Relaxed surfaces of TcGa3N4 (Pmn21)

Miller indices refer to the conventional cell with roughly a = 6.4 Å, b = 5.5 Å, c = 5.2 Å. A slab's termination, or an adsorbate's site, needn't be the most stable one. Unless it was free, the lattice is the bulk crystal's, which may come from another functional.

A (010) slab (12 Ga, 16 N and 4 Tc atoms), relaxed in r2SCAN:
32
Lattice="5.2307 0 0 0 6.4673 0 0 0 23.8413" pbc="T T F"
Ga 0.055 1.652 6.874
Ga 0.055 4.816 6.874
N 3.299 1.673 7.567
N 3.299 4.795 7.567
N 0.623 0 8.149
Ga 2.597 0 8.237
N 0.739 3.234 8.205
Tc 2.67 3.234 8.222
Tc 5.222 0 9.891
Ga 5.229 3.234 10.012
N 3.198 0 10.157
N 3.241 3.234 10.158
N 0.606 1.613 10.951
Ga 2.575 1.616 11.043
N 0.606 4.854 10.951
Ga 2.575 4.851 11.043
Ga 5.19 1.618 12.799
Ga 5.19 4.85 12.799
N 3.221 1.62 12.89
N 3.221 4.847 12.89
N 0.626 0 13.684
N 0.583 3.234 13.684
Ga 2.614 0 13.829
Tc 2.606 3.234 13.95
Tc 0.055 0 15.619
N 3.354 0 15.636
Ga 5.213 3.234 15.604
N 3.238 3.234 15.692
N 0.683 1.561 16.274
N 0.683 4.906 16.274
Ga 2.671 1.582 16.967
Ga 2.671 4.885 16.967

A (100) slab (12 Ga, 16 N and 4 Tc atoms), relaxed in r2SCAN:
32
Lattice="5.2307 0 0 0 5.6086 0 0 0 27.4633" pbc="T T F"
N 0.686 1.955 7.549
Ga 2.596 2.404 7.581
Tc 0.094 0.934 8.792
N 3.284 0.944 8.813
Ga 2.633 4.651 8.774
N 0.73 4.856 9.16
N 0.631 1.931 10.547
Ga 2.603 1.878 10.457
N 3.283 3.733 10.469
Ga 0.011 3.763 10.564
N 3.231 0.991 12.073
Ga 5.199 0.974 12.112
Tc 2.634 4.682 12.079
N 0.558 4.722 12.202
N 0.608 1.904 13.714
Ga 2.57 1.866 13.701
N 3.223 3.705 13.75
Ga 5.185 3.743 13.763
N 3.174 0.887 15.262
Tc 0.019 0.926 15.385
N 0.616 4.618 15.39
Ga 2.584 4.635 15.352
Ga 2.626 1.846 16.899
N 3.246 3.677 16.916
N 0.668 1.875 16.994
Ga 5.218 3.73 17.006
N 3.345 0.753 18.303
N 0.669 4.664 18.65
Ga 0.018 0.957 18.69
Tc 2.71 4.674 18.671
Ga 5.211 3.205 19.882
N 3.301 3.654 19.915

A (110) slab (18 Ga, 24 N and 6 Tc atoms), relaxed in r2SCAN:
48
Lattice="5.2307 0 0 0 8.5605 0 0 0 26.5518" pbc="T T F"
Ga 2.638 8.131 6.899
Ga 0.095 5.921 7.266
N 0.525 8.095 7.49
Ga 2.548 2.518 7.621
N 3.178 6.339 7.913
N 0.63 2.278 8.467
Tc 5.209 0.608 8.737
N 3.341 0.665 8.722
Tc 2.686 5.48 9.312
N 0.676 5.469 9.445
Ga 0.033 3.65 9.679
N 3.345 3.806 9.891
Ga 2.63 0.017 10.418
N 0.651 8.514 10.487
Ga 5.217 6.677 10.781
N 3.237 6.774 10.836
N 0.662 3.009 11.48
Ga 2.629 3.072 11.507
N 3.259 1.245 11.837
Ga 5.23 1.211 11.857
Ga 2.595 6.127 12.559
N 0.625 6.15 12.576
Tc 0.051 4.264 12.899
N 3.197 4.3 12.949
N 0.581 0.606 13.603
Tc 2.666 0.642 13.653
N 3.241 7.316 13.976
Ga 5.21 7.34 13.992
N 0.644 3.661 14.715
Ga 2.615 3.695 14.695
Ga 0.013 1.834 15.044
N 3.277 1.897 15.072
N 0.622 6.693 15.716
Ga 2.602 6.79 15.771
Ga 0.014 4.889 16.134
N 3.266 4.952 16.065
N 0.73 1.1 16.661
Ga 2.648 1.256 16.873
N 3.292 7.998 17.107
Tc 0.07 7.987 17.24
N 0.725 4.241 17.83
Tc 2.593 4.298 17.815
N 3.246 2.628 18.084
N 0.563 7.127 18.639
Ga 5.163 2.388 18.931
N 3.14 5.372 19.061
Ga 2.71 7.546 19.286
Ga 0.023 5.336 19.653

A (120) slab (30 Ga, 40 N and 10 Tc atoms), relaxed in r2SCAN:
80
Lattice="5.2307 0 0 0 14.0983 0 0 0 28.2463" pbc="T T F"
Ga 0.009 3.537 6.943
Ga 2.63 5.675 7.177
N 3.151 3.638 7.569
N 0.55 5.549 7.738
Ga 5.21 0.651 8.231
Ga 2.527 8.374 8.634
N 3.228 0.927 8.811
N 0.712 2.571 8.836
Tc 2.611 2.636 8.893
N 3.335 6.29 9.208
Tc 5.219 6.268 9.218
Ga 0.112 11.706 9.328
N 0.628 7.954 9.439
N 0.601 13.728 10.043
N 3.294 11.992 10.116
Ga 2.571 13.779 10.118
Ga 0.023 3.3 10.504
N 3.27 3.395 10.618
N 0.665 5.145 10.725
Ga 2.639 5.265 10.687
Ga 0.073 8.912 11.01
Tc 2.721 10.751 11.232
N 3.376 9.023 11.31
N 0.722 10.719 11.338
Tc 0.005 0.338 11.632
N 3.198 0.41 11.87
N 0.629 2.243 12.02
Ga 2.592 2.236 12.07
Ga 0.008 5.936 12.396
N 3.272 5.988 12.395
N 0.675 7.764 12.544
Ga 2.636 7.82 12.626
Ga 5.22 11.497 12.971
N 3.237 11.535 13.074
N 0.602 13.34 13.234
Ga 2.575 13.362 13.312
N 3.246 2.964 13.746
Ga 5.215 2.966 13.722
N 0.584 4.828 13.879
Tc 2.675 4.862 13.954
Tc 0.06 8.501 14.292
N 3.2 8.535 14.367
N 0.631 10.399 14.5
Ga 2.599 10.396 14.524
Ga 5.19 0 14.934
N 3.217 0.022 15.012
N 0.622 1.828 15.172
Ga 2.605 1.866 15.275
Ga 0.021 5.543 15.62
N 3.29 5.599 15.703
N 0.656 7.375 15.851
Ga 2.624 7.426 15.85
N 3.244 11.12 16.227
Ga 5.207 11.126 16.176
N 0.582 12.953 16.376
Tc 2.621 13.025 16.614
N 3.338 2.643 16.909
N 0.761 4.34 16.936
Tc 0.106 2.611 17.014
Ga 2.688 4.451 17.236
N 3.28 8.218 17.521
Ga 0.023 8.098 17.559
N 0.655 9.968 17.629
Ga 2.638 10.062 17.742
N 0.679 1.371 18.13
Ga 5.187 13.682 18.129
N 3.217 13.733 18.204
N 3.243 5.409 18.807
Ga 2.728 1.657 18.919
N 0.719 7.072 19.038
Tc 2.604 7.095 19.028
Tc 5.227 10.727 19.353
N 3.328 10.792 19.41
N 0.612 12.435 19.436
Ga 5.142 4.989 19.613
Ga 2.595 12.712 20.016
N 3.165 7.814 20.509
N 0.536 9.725 20.677
Ga 0.014 7.688 21.07
Ga 2.624 9.826 21.303
